Relaxed point defects in La3Ag3Sb4 (I-43d)

Each is one defect in a periodic cell, named by the atoms that it adds and removes. Nearby atoms may have rearranged, and its site needn't be the most stable one. Unless it was free, the lattice is the bulk crystal's, which may come from another functional.

La in place of one Sb atom (Ag18La19Sb23, charge +1, atomic moments summing to 0.5 μB), relaxed in r2SCAN:
60
Lattice="0 -10.2347 0 0 0 10.2347 -15.352 -5.1173 5.1173" pbc="T T T"
Sb -0.778 -6.081 0.818
La -0.018 -2.499 1.352
Sb -3.398 -1.711 1.753
La -6.409 -10.252 2.549
Ag -1.294 -10.106 2.485
La -3.932 -5.109 2.576
Sb -6.86 -6.836 3.404
Sb -3.483 -8.512 3.471
La -10.216 -7.68 3.815
Ag -5.123 -2.542 3.845
Sb -9.404 -11.087 4.229
La -0.205 -7.681 4.187
Sb -11.194 -4.325 4.269
Sb -0.891 -4.296 4.282
La -12.713 -11.141 4.918
Ag -7.657 -8.982 5.092
La -7.685 -3.842 5.095
La -2.575 -1.248 5.107
Ag -12.858 -6.39 5.197
Ag -2.696 -6.335 5.171
Sb -5.963 -11.086 5.976
Sb -4.336 -4.23 5.986
Ag -10.322 -12.83 6.304
La -14.086 -13.929 6.389
La -5.148 -7.711 6.444
Ag -0.034 -2.565 6.375
Sb -11.955 -8.545 6.834
Sb -8.46 -6.895 6.835
Sb -1.78 -8.484 6.901
La -8.928 -10.315 7.617
Ag -14.145 -10.344 7.687
Ag -3.83 -10.282 7.702
La -11.211 -5.324 7.685
Ag -6.415 -5.105 7.684
La -1.324 -5.086 7.689
Sb -12.038 -12.041 8.391
Sb -8.535 -3.398 8.474
Sb -1.681 -1.712 8.556
Ag -10.152 -7.821 8.962
La -5.085 -2.58 8.977
Sb -14.561 -5.928 9.304
Sb -5.964 -9.425 9.397
Sb -4.301 -5.958 9.41
Ag -12.761 -14.136 10.097
Ag -7.654 -11.566 10.213
La -12.833 -8.955 10.168
La -2.585 -8.924 10.231
La -7.644 -6.432 10.245
Ag -2.541 -3.861 10.29
Sb -9.328 -9.441 11.036
Sb -11.048 -6.007 11.04
La -10.23 -12.836 11.488
Ag -5.111 -7.7 11.526
Sb -13.563 -11.949 11.881
Sb -6.856 -3.418 11.961
Ag -11.461 -10.164 12.623
La -14.004 -5.144 12.731
Ag -8.977 -5.13 12.787
Sb -13.615 -8.443 13.565
Ag -15.252 -12.803 13.985

La in place of one Sb atom (Ag18La19Sb23, charge +5, atomic moments summing to 0.4 μB), loosely relaxed in r2SCAN:
60
Lattice="0 -10.2347 0 0 0 10.2347 -15.352 -5.1173 5.1173" pbc="T T T"
Sb -0.753 -6.173 0.851
La -0.044 -2.667 1.306
Sb -3.362 -1.731 1.692
La -6.438 -10.251 2.54
Ag -1.374 -10.172 2.599
La -3.95 -5.104 2.566
Sb -3.445 -8.488 3.406
Sb -6.886 -6.813 3.417
La -10.18 -7.714 3.816
Ag -5.128 -2.539 3.806
Sb -9.408 -11.067 4.238
La -0.178 -7.605 4.284
Sb -0.894 -4.307 4.262
Sb -11.316 -4.249 4.351
La -12.669 -11.07 4.942
Ag -7.633 -8.98 5.086
Ag -12.764 -6.491 5.143
La -7.667 -3.834 5.103
La -2.638 -1.283 5.135
Ag -2.729 -6.344 5.161
Sb -5.947 -11.09 5.951
Sb -4.335 -4.227 5.977
Ag -10.296 -12.787 6.327
Ag -0.057 -2.549 6.293
La -13.945 -13.927 6.457
La -5.148 -7.705 6.47
Sb -8.45 -6.906 6.833
Sb -12.008 -8.533 6.895
Sb -1.78 -8.516 6.91
La -8.868 -10.29 7.63
Ag -14.141 -10.375 7.702
Ag -3.845 -10.3 7.703
La -11.082 -5.28 7.743
Ag -6.414 -5.116 7.685
La -1.313 -5.085 7.659
Sb -12.035 -12.024 8.395
Sb -8.505 -3.372 8.474
Sb -1.658 -1.714 8.553
Ag -10.154 -7.823 8.974
La -5.099 -2.595 8.966
Sb -14.484 -5.838 9.138
Sb -5.965 -9.42 9.401
Sb -4.31 -5.974 9.41
Ag -12.731 -14.107 10.089
Ag -7.641 -11.555 10.217
La -12.816 -8.958 10.18
La -2.683 -8.922 10.194
La -7.67 -6.391 10.261
Ag -2.557 -3.911 10.251
Sb -9.342 -9.436 11.044
Sb -11.083 -6.001 11.049
La -10.199 -12.802 11.469
Ag -5.157 -7.676 11.543
Sb -13.534 -11.994 11.931
Sb -6.893 -3.418 11.972
Ag -11.473 -10.174 12.621
La -14.043 -5.152 12.65
Ag -9.048 -5.119 12.821
Sb -13.677 -8.437 13.535
Ag -15.269 -12.781 13.989

La in place of one Sb atom (Ag18La19Sb23, charge -1, atomic moments summing to 0.5 μB), relaxed in r2SCAN:
60
Lattice="0 -10.2347 0 0 0 10.2347 -15.352 -5.1173 5.1173" pbc="T T T"
Sb -0.811 -6.048 0.797
La -0.027 -2.517 1.365
Sb -3.421 -1.703 1.753
La -6.394 -10.248 2.536
Ag -1.33 -10.116 2.5
La -3.899 -5.104 2.558
Sb -6.848 -6.842 3.4
Sb -3.486 -8.494 3.481
La -10.224 -7.68 3.827
Ag -5.131 -2.548 3.849
Sb -9.396 -11.094 4.227
La -0.195 -7.676 4.159
Sb -11.182 -4.337 4.269
Sb -0.88 -4.28 4.276
La -12.759 -11.212 4.88
Ag -7.656 -8.986 5.083
La -7.705 -3.849 5.095
La -2.569 -1.253 5.116
Ag -12.876 -6.415 5.206
Ag -2.686 -6.315 5.176
Sb -5.963 -11.081 5.979
Sb -4.338 -4.22 5.985
Ag -10.347 -12.821 6.299
La -14.086 -14.045 6.419
La -5.141 -7.705 6.43
Ag -0.021 -2.557 6.388
Sb -11.944 -8.564 6.83
Sb -8.453 -6.902 6.835
Sb -1.77 -8.452 6.892
La -8.957 -10.314 7.607
Ag -14.134 -10.366 7.656
Ag -3.818 -10.26 7.708
La -11.237 -5.287 7.696
Ag -6.409 -5.102 7.68
La -1.29 -5.092 7.699
Sb -12.022 -12.048 8.422
Sb -8.528 -3.401 8.473
Sb -1.675 -1.683 8.55
Ag -10.166 -7.813 8.963
La -5.089 -2.563 8.971
Sb -14.57 -5.931 9.314
Sb -5.959 -9.412 9.394
Sb -4.296 -5.949 9.398
Ag -12.789 -14.139 10.134
Ag -7.658 -11.563 10.206
La -12.833 -8.986 10.161
La -2.5 -8.865 10.224
La -7.658 -6.424 10.238
Ag -2.544 -3.827 10.263
Sb -9.32 -9.441 11.028
Sb -11.064 -6.021 11.062
La -10.254 -12.849 11.474
Ag -5.099 -7.693 11.51
Sb -13.583 -11.897 11.864
Sb -6.855 -3.422 11.958
Ag -11.44 -10.165 12.627
La -14.026 -5.134 12.808
Ag -8.975 -5.134 12.787
Sb -13.597 -8.466 13.561
Ag -15.224 -12.847 14.016

La in place of one Ag atom (Ag17La19Sb24, charge +2), loosely relaxed in r2SCAN:
60
Lattice="0 -10.2347 0 0 0 10.2347 -15.352 -5.1173 5.1173" pbc="T T T"
Sb -0.818 -5.952 0.852
Sb -3.36 -1.693 1.697
Ag -1.245 -10.22 2.544
La -3.755 -5.109 2.549
La -6.44 -10.238 2.553
Sb -3.372 -8.53 3.404
Sb -6.846 -6.839 3.433
La -10.271 -7.692 3.816
Ag -5.082 -2.495 3.761
Sb -9.446 -11.073 4.271
Sb -11.1 -4.278 4.275
Sb -0.826 -4.269 4.258
La -7.734 -3.642 4.951
La -12.805 -11.494 5.112
Ag -7.676 -9.022 5.089
Ag -12.785 -6.399 5.095
Ag -2.478 -6.407 5.092
La -2.517 -1.256 5.096
Sb -4.212 -4.21 5.819
Sb -14.501 -14.501 5.947
Sb -5.955 -11.102 5.963
La -5.012 -7.838 6.219
Ag -10.274 -12.804 6.391
La -15.307 -7.665 6.403
Sb -11.981 -8.525 6.834
Sb -1.707 -8.515 6.846
Sb -8.619 -6.965 6.751
Ag -14.075 -10.235 7.677
La -9.073 -10.23 7.675
Ag -3.819 -10.233 7.692
La -11.564 -5.115 7.671
La -6.405 -5.149 7.671
La -1.276 -5.118 7.669
Sb -11.979 -11.956 8.518
Sb -1.708 -1.72 8.491
Sb -8.591 -3.285 8.584
La -15.312 -12.793 8.942
Ag -10.272 -7.657 8.962
La -5.031 -2.405 9.111
Sb -5.981 -9.355 9.386
Sb -14.509 -5.956 9.393
Sb -4.189 -6.039 9.521
Ag -12.782 -14.077 10.245
La -12.818 -8.953 10.218
La -2.515 -8.948 10.243
Ag -2.473 -3.822 10.243
Ag -7.68 -11.457 10.253
La -7.746 -6.542 10.417
Sb -9.436 -9.396 11.07
Sb -11.083 -5.951 11.089
La -10.273 -12.771 11.524
Ag -15.338 -7.688 11.498
Ag -5.094 -7.73 11.579
Sb -13.647 -11.945 11.941
Sb -6.847 -3.398 11.923
Ag -11.559 -10.22 12.778
La -14.105 -5.112 12.788
Ag -8.984 -5.107 12.818
Sb -13.665 -8.512 13.629
Ag -15.328 -12.769 14.072

Ag in place of one Sb atom (Ag19La18Sb23, charge +2), relaxed in r2SCAN:
60
Lattice="0 -10.2347 0 0 0 10.2347 -15.352 -5.1173 5.1173" pbc="T T T"
Sb -0.777 -6.053 0.868
Sb -3.369 -1.711 1.691
La -6.442 -10.235 2.553
Ag -1.302 -10.217 2.594
La -3.884 -5.115 2.569
Sb -3.397 -8.492 3.404
Sb -6.862 -6.828 3.405
La -10.201 -7.687 3.839
Ag -5.098 -2.535 3.822
La -0.031 -7.654 4
Sb -9.405 -11.045 4.275
Sb -0.86 -4.285 4.279
Sb -11.179 -4.249 4.3
La -12.756 -11.365 5.082
Ag -7.639 -8.949 5.123
Ag -12.75 -6.403 5.105
Ag -2.587 -6.372 5.139
La -7.664 -3.818 5.103
La -2.588 -1.263 5.133
Ag -14.578 -14.602 5.889
Sb -5.943 -11.068 5.956
Sb -4.287 -4.255 5.966
Ag -0.017 -2.555 6.347
Ag -10.232 -12.786 6.36
La -15.35 -7.717 6.416
La -5.107 -7.669 6.427
Sb -8.494 -6.841 6.834
Sb -11.994 -8.499 6.852
Sb -1.722 -8.518 6.866
Ag -14.092 -10.265 7.716
Ag -3.833 -10.258 7.7
La -8.931 -10.247 7.661
La -11.366 -5.152 7.684
Ag -6.399 -5.105 7.671
La -1.252 -5.104 7.674
Sb -12.012 -12.012 8.438
Sb -8.518 -3.39 8.489
Sb -1.681 -1.713 8.539
Ag -10.204 -7.704 8.952
La -5.089 -2.584 8.963
Sb -14.486 -5.898 9.29
Sb -5.96 -9.404 9.395
Sb -4.29 -5.969 9.405
Ag -12.741 -14.087 10.204
Ag -7.649 -11.537 10.21
La -12.787 -8.95 10.217
La -2.631 -8.912 10.227
La -7.676 -6.381 10.238
Ag -2.531 -3.883 10.253
Sb -9.383 -9.41 11.051
Sb -11.069 -5.973 11.073
La -10.218 -12.785 11.495
Ag -5.147 -7.677 11.535
Sb -13.589 -11.98 11.968
Sb -6.856 -3.398 11.97
Ag -11.501 -10.208 12.743
La -14.067 -5.123 12.722
Ag -8.994 -5.11 12.813
Sb -13.656 -8.49 13.611
Ag -15.332 -12.777 14.078

Sb in place of one Ag atom (Ag35La36Sb49, charge +4), relaxed in r2SCAN:
120
Lattice="-10.2347 0 10.2347 -10.2347 0 -10.2347 -5.1173 -15.352 -5.1173" pbc="T T T"
Sb -14.529 -14.511 -14.527
Ag -16.626 -15.346 -12.793
Ag -14.039 -10.224 -12.785
La -15.349 -12.788 -11.515
Ag -12.818 -14.059 -10.193
Ag -17.886 -11.502 -10.246
La -12.777 -8.908 -10.235
Ag -12.775 -3.836 -10.229
Sb -11.044 -5.93 -9.402
Ag -15.343 -7.677 -8.956
La -10.228 -2.546 -8.954
La -10.268 -12.765 -8.868
Sb -17.059 -13.622 -8.513
Sb -13.637 -11.931 -8.498
Ag -19.21 -15.347 -7.7
Ag -8.976 -15.345 -7.65
La -16.611 -10.231 -7.679
Ag -11.507 -10.187 -7.684
La -14.063 -5.115 -7.68
Ag -8.92 -5.116 -7.684
Sb -13.615 -8.487 -6.849
Sb -17.068 -6.861 -6.845
Ag -15.316 -12.784 -6.368
La -10.208 -7.659 -6.384
Ag -15.339 -2.582 -6.398
Sb -21.334 -14.511 -5.988
Sb -19.646 -11.054 -5.961
Sb -11.059 -4.261 -5.966
Sb -11.15 -14.471 -5.912
Sb -9.395 -11.05 -5.94
Sb -9.411 -0.839 -5.94
La -17.969 -13.96 -5.221
La -7.675 -14.048 -5.098
La -12.768 -11.398 -5.115
Ag -17.898 -8.968 -5.12
Ag -7.664 -8.948 -5.099
Ag -12.773 -6.382 -5.138
La -17.875 -3.944 -5.121
La -7.705 -3.867 -5.081
La -12.793 -1.288 -5.134
Sb -14.281 -14.504 -4.344
Sb -16.181 -11.08 -4.256
Sb -5.945 -11.065 -4.263
Sb -14.512 -4.294 -4.286
Sb -4.287 -4.304 -4.276
Sb -16.26 -0.861 -4.319
Sb -5.986 -0.818 -4.239
Ag -20.547 -12.777 -3.913
La -15.341 -7.67 -3.863
Ag -10.226 -12.757 -3.829
La -5.092 -7.678 -3.833
Ag -10.263 -2.572 -3.826
Sb -22.177 -8.5 -3.396
Sb -11.954 -8.481 -3.392
Sb -18.74 -6.849 -3.401
Sb -8.503 -6.837 -3.386
La -21.876 -15.338 -2.559
Sb -16.629 -15.343 -2.558
La -11.406 -15.349 -2.562
La -19.202 -10.198 -2.577
La -11.539 -5.114 -2.552
La -8.993 -0.017 -2.575
Ag -14.071 -10.191 -2.549
La -8.954 -10.214 -2.548
Ag -16.626 -5.15 -2.549
Ag -6.388 -5.136 -2.543
Sb -8.496 -13.621 -1.719
Sb -18.999 -13.55 -1.712
Sb -22.107 -11.992 -1.681
Sb -11.946 -11.921 -1.717
Sb -18.752 -3.406 -1.741
Sb -8.509 -3.407 -1.738
Sb -11.98 -1.709 -1.708
La -15.384 -2.578 -1.362
Ag -20.466 -7.651 -1.28
Ag -10.229 -7.656 -1.275
La -5.09 -2.591 -1.278
La -15.29 -12.672 -1.176
Sb -16.211 -9.389 -0.827
Sb -5.93 -9.398 -0.833
Sb -14.514 -5.96 -0.822
Sb -4.262 -5.955 -0.828
Ag -12.736 -14.008 0.017
Ag -17.944 -11.528 -0.014
La -12.785 -8.919 -0.002
La -17.903 -6.434 -0.006
La -7.666 -6.421 0.003
Ag -12.832 -3.815 0.014
Ag -17.919 -1.28 -0.049
Ag -7.607 -1.34 -0.029
Sb -19.63 -9.394 0.824
Sb -9.385 -9.391 0.831
Sb -11.094 -5.941 0.834
La -10.165 -2.666 1.186
La -10.206 -12.751 1.278
Ag -15.355 -7.687 1.288
Sb -17.097 -13.63 1.714
Sb -13.633 -11.944 1.739
Sb -6.824 -3.42 1.722
Sb -16.981 -3.345 1.681
Sb -13.9 -1.8 1.716
Sb -3.38 -1.718 1.718
Ag -11.511 -10.217 2.542
La -14.112 -15.324 2.581
La -16.66 -10.22 2.559
Ag -8.95 -5.15 2.553
La -14.089 -5.149 2.579
Sb -13.621 -8.514 3.393
Sb -17.063 -6.838 3.404
Ag -15.384 -12.767 3.837
La -10.224 -7.683 3.849
Ag -15.436 -2.563 3.923
Sb -11.067 -4.256 4.256
Sb -9.169 -0.849 4.34
La -12.83 -11.478 5.084
Ag -12.769 -6.391 5.109
La -12.864 -1.381 5.213
Ag -10.201 -2.555 6.367
La -11.499 -5.103 7.669
Sb -11.946 -1.721 8.511

Sb in place of one Ag atom (Ag35La36Sb49, charge +3, atomic moments summing to 0.5 μB), relaxed in r2SCAN:
120
Lattice="-10.2347 0 10.2347 -10.2347 0 -10.2347 -5.1173 -15.352 -5.1173" pbc="T T T"
Sb -14.532 -14.515 -14.524
Ag -16.629 -15.35 -12.795
Ag -14.057 -10.225 -12.786
La -15.351 -12.787 -11.513
Ag -12.818 -14.062 -10.203
Ag -17.886 -11.503 -10.245
La -12.785 -8.92 -10.237
Ag -12.781 -3.835 -10.23
Sb -11.061 -5.939 -9.404
Ag -15.344 -7.678 -8.952
La -10.229 -2.556 -8.954
La -10.269 -12.769 -8.885
Sb -17.058 -13.618 -8.504
Sb -13.637 -11.936 -8.498
Ag -8.974 -15.346 -7.656
La -16.617 -10.225 -7.677
Ag -11.509 -10.197 -7.685
La -14.065 -5.121 -7.684
Ag -8.943 -5.117 -7.682
Sb -13.618 -8.497 -6.844
Sb -17.074 -6.854 -6.842
Sb -6.844 -6.846 -6.834
Ag -15.32 -12.782 -6.375
La -10.217 -7.663 -6.382
Ag -15.331 -2.581 -6.394
Sb -21.332 -14.508 -5.982
Sb -19.651 -11.058 -5.952
Sb -11.069 -4.263 -5.964
Sb -11.126 -14.477 -5.92
Sb -9.395 -11.056 -5.947
Sb -9.414 -0.842 -5.942
La -17.965 -13.96 -5.204
La -7.673 -14.05 -5.11
La -12.761 -11.422 -5.114
Ag -17.904 -8.961 -5.113
Ag -7.672 -8.951 -5.102
Ag -12.778 -6.387 -5.135
La -17.873 -3.918 -5.119
La -7.711 -3.866 -5.093
La -12.792 -1.287 -5.125
Sb -14.277 -14.487 -4.34
Sb -16.182 -11.073 -4.27
Sb -5.953 -11.064 -4.27
Sb -14.509 -4.297 -4.277
Sb -4.296 -4.301 -4.282
Sb -16.232 -0.853 -4.305
Sb -5.986 -0.825 -4.251
Ag -20.55 -12.779 -3.896
La -15.343 -7.668 -3.855
Ag -10.217 -12.764 -3.83
La -5.102 -7.671 -3.841
Ag -10.257 -2.571 -3.826
Sb -22.19 -8.496 -3.4
Sb -11.955 -8.487 -3.391
Sb -18.749 -6.843 -3.4
Sb -8.508 -6.838 -3.386
La -21.875 -15.349 -2.561
La -11.398 -15.346 -2.551
La -19.217 -10.205 -2.574
Ag -14.069 -10.204 -2.553
Ag -16.629 -5.149 -2.552
La -11.536 -5.117 -2.553
Ag -14.086 -0.002 -2.575
La -8.981 -0.015 -2.576
La -8.953 -10.217 -2.546
Ag -6.395 -5.13 -2.546
Sb -18.985 -13.558 -1.713
Sb -8.491 -13.624 -1.719
Sb -22.146 -11.981 -1.694
Sb -11.939 -11.924 -1.716
Sb -18.751 -3.41 -1.739
Sb -8.507 -3.398 -1.731
Sb -11.972 -1.717 -1.705
Ag -20.471 -7.657 -1.28
Ag -10.23 -7.657 -1.273
La -15.384 -2.577 -1.347
La -5.088 -2.589 -1.275
La -15.282 -12.702 -1.177
Sb -16.209 -9.396 -0.831
Sb -5.939 -9.392 -0.831
Sb -14.515 -5.966 -0.823
Sb -4.273 -5.953 -0.826
Ag -12.725 -14.014 0.025
Ag -17.933 -11.529 -0.02
La -12.786 -8.923 -0.001
La -17.911 -6.421 -0.001
La -7.668 -6.42 0.002
Ag -12.826 -3.824 0.013
Ag -17.919 -1.286 -0.038
Ag -7.607 -1.329 -0.023
Sb -19.628 -9.398 0.824
Sb -9.39 -9.396 0.831
Sb -11.092 -5.937 0.835
La -10.179 -2.643 1.202
La -10.201 -12.756 1.281
Ag -15.36 -7.693 1.286
Sb -17.089 -13.632 1.708
Sb -13.629 -11.951 1.739
Sb -17.026 -3.372 1.695
Sb -6.824 -3.413 1.724
Sb -13.9 -1.785 1.686
Sb -3.381 -1.721 1.721
Ag -11.513 -10.219 2.547
La -14.093 -15.328 2.577
La -16.658 -10.228 2.56
La -14.111 -5.144 2.572
Ag -8.951 -5.139 2.557
Sb -11.52 -0.001 2.562
Sb -13.624 -8.514 3.391
Ag -15.376 -12.775 3.835
La -10.23 -7.679 3.849
Ag -15.428 -2.563 3.902
Sb -11.067 -4.254 4.264
Sb -9.152 -0.86 4.353
La -12.835 -11.479 5.091
Ag -12.776 -6.386 5.098
La -12.852 -1.38 5.205
Ag -10.207 -2.56 6.381
La -11.511 -5.11 7.67
Sb -11.945 -1.72 8.51

One Ag vacancy (Ag35La36Sb48, charge -1), relaxed in r2SCAN:
119
Lattice="-10.2347 0 10.2347 -10.2347 0 -10.2347 -5.1173 -15.352 -5.1173" pbc="T T T"
Ag -14.078 -10.232 -12.798
Sb -11.969 -11.958 -11.97
La -15.346 -12.796 -11.512
Ag -12.792 -14.07 -10.236
La -12.797 -8.951 -10.233
Sb -9.403 -9.406 -9.399
Sb -11.074 -5.947 -9.394
La -10.217 -12.787 -8.982
La -10.226 -2.556 -8.959
Ag -15.364 -7.681 -8.947
Sb -17.077 -13.633 -8.499
Sb -13.622 -11.956 -8.511
La -14.061 -15.346 -7.675
La -16.645 -10.247 -7.67
Ag -11.512 -10.239 -7.673
La -14.093 -5.116 -7.668
Ag -8.958 -5.12 -7.67
Ag -11.51 -0.002 -7.681
Ag -19.158 -15.341 -7.617
Sb -13.628 -8.522 -6.842
Sb -6.847 -6.853 -6.843
Sb -17.095 -6.831 -6.842
Ag -15.363 -12.802 -6.398
La -10.233 -7.683 -6.386
Ag -15.342 -2.543 -6.385
Sb -11.042 -14.528 -5.974
Sb -9.399 -11.082 -5.953
Sb -21.277 -14.523 -5.93
Sb -19.623 -11.086 -5.95
Sb -11.07 -4.279 -5.945
Sb -9.401 -0.84 -5.947
La -7.671 -14.081 -5.147
La -12.797 -11.556 -5.12
La -23.014 -11.529 -5.116
Ag -17.916 -8.96 -5.108
Ag -7.677 -8.964 -5.109
Ag -12.788 -6.404 -5.126
La -7.658 -3.822 -5.12
La -12.79 -1.264 -5.097
La -17.816 -14.193 -4.955
Sb -24.748 -14.528 -4.288
Sb -14.534 -14.542 -4.284
Sb -16.185 -11.079 -4.289
Sb -5.95 -11.07 -4.289
Sb -14.513 -4.29 -4.279
Sb -16.159 -0.814 -4.261
Sb -5.93 -0.818 -4.307
Ag -20.446 -12.803 -3.837
Ag -10.227 -12.812 -3.841
La -15.342 -7.699 -3.824
La -5.109 -7.671 -3.849
Ag -10.224 -2.565 -3.827
Sb -22.195 -8.5 -3.396
Sb -11.969 -8.527 -3.386
Sb -18.748 -6.836 -3.395
Sb -8.514 -6.843 -3.391
La -19.213 -10.237 -2.553
La -8.974 -10.244 -2.558
Ag -16.625 -5.127 -2.566
Ag -6.392 -5.122 -2.565
Ag -3.809 -0.014 -2.62
Ag -14.086 -10.301 -2.543
La -11.518 -5.118 -2.548
Sb -18.712 -13.637 -1.74
Sb -8.5 -13.639 -1.729
Sb -11.972 -11.993 -1.73
Sb -18.729 -3.407 -1.726
Sb -8.502 -3.405 -1.719
Sb -11.951 -1.737 -1.703
Sb -1.734 -1.724 -1.736
La -15.429 -12.969 -1.394
Ag -20.469 -7.664 -1.276
Ag -10.238 -7.675 -1.271
La -15.334 -2.569 -1.257
La -5.107 -2.551 -1.296
Sb -16.173 -9.411 -0.848
Sb -5.958 -9.391 -0.837
Sb -14.52 -5.962 -0.832
Sb -4.289 -5.96 -0.826
Ag -12.802 -14.074 0.013
Ag -17.885 -11.509 -0.029
Ag -7.669 -11.521 -0.013
La -12.797 -8.979 -0.004
La -17.906 -6.403 -0.001
La -7.692 -6.372 0.006
Ag -12.779 -3.845 0.022
Ag -2.566 -3.836 0.01
Ag -17.895 -1.286 -0.011
Ag -7.672 -1.283 -0.018
Sb -9.403 -9.413 0.834
Sb -11.06 -5.936 0.847
La -10.22 -12.808 1.3
Ag -15.347 -7.693 1.279
La -10.307 -2.391 1.4
Sb -17.065 -13.619 1.701
Sb -13.626 -11.955 1.717
Sb -17.081 -3.397 1.736
Sb -6.848 -3.365 1.732
Sb -13.598 -1.717 1.738
Sb -3.392 -1.718 1.726
La -16.63 -10.246 2.548
Ag -8.971 -5.059 2.547
Ag -11.506 -10.243 2.563
La -14.096 -5.118 2.552
La -16.622 -0.002 2.556
La -6.411 -0.003 2.562
Sb -13.616 -8.521 3.392
Ag -15.337 -12.795 3.831
La -10.222 -7.667 3.828
Ag -15.325 -2.551 3.843
Sb -11.065 -4.259 4.285
Sb -9.413 -0.83 4.287
La -12.701 -1.157 4.95
Ag -12.781 -6.389 5.093
La -7.673 -3.801 5.12
Sb -14.508 -4.283 5.954
Ag -10.245 -2.554 6.406
La -11.525 -5.104 7.672
La -8.945 -0.011 7.674
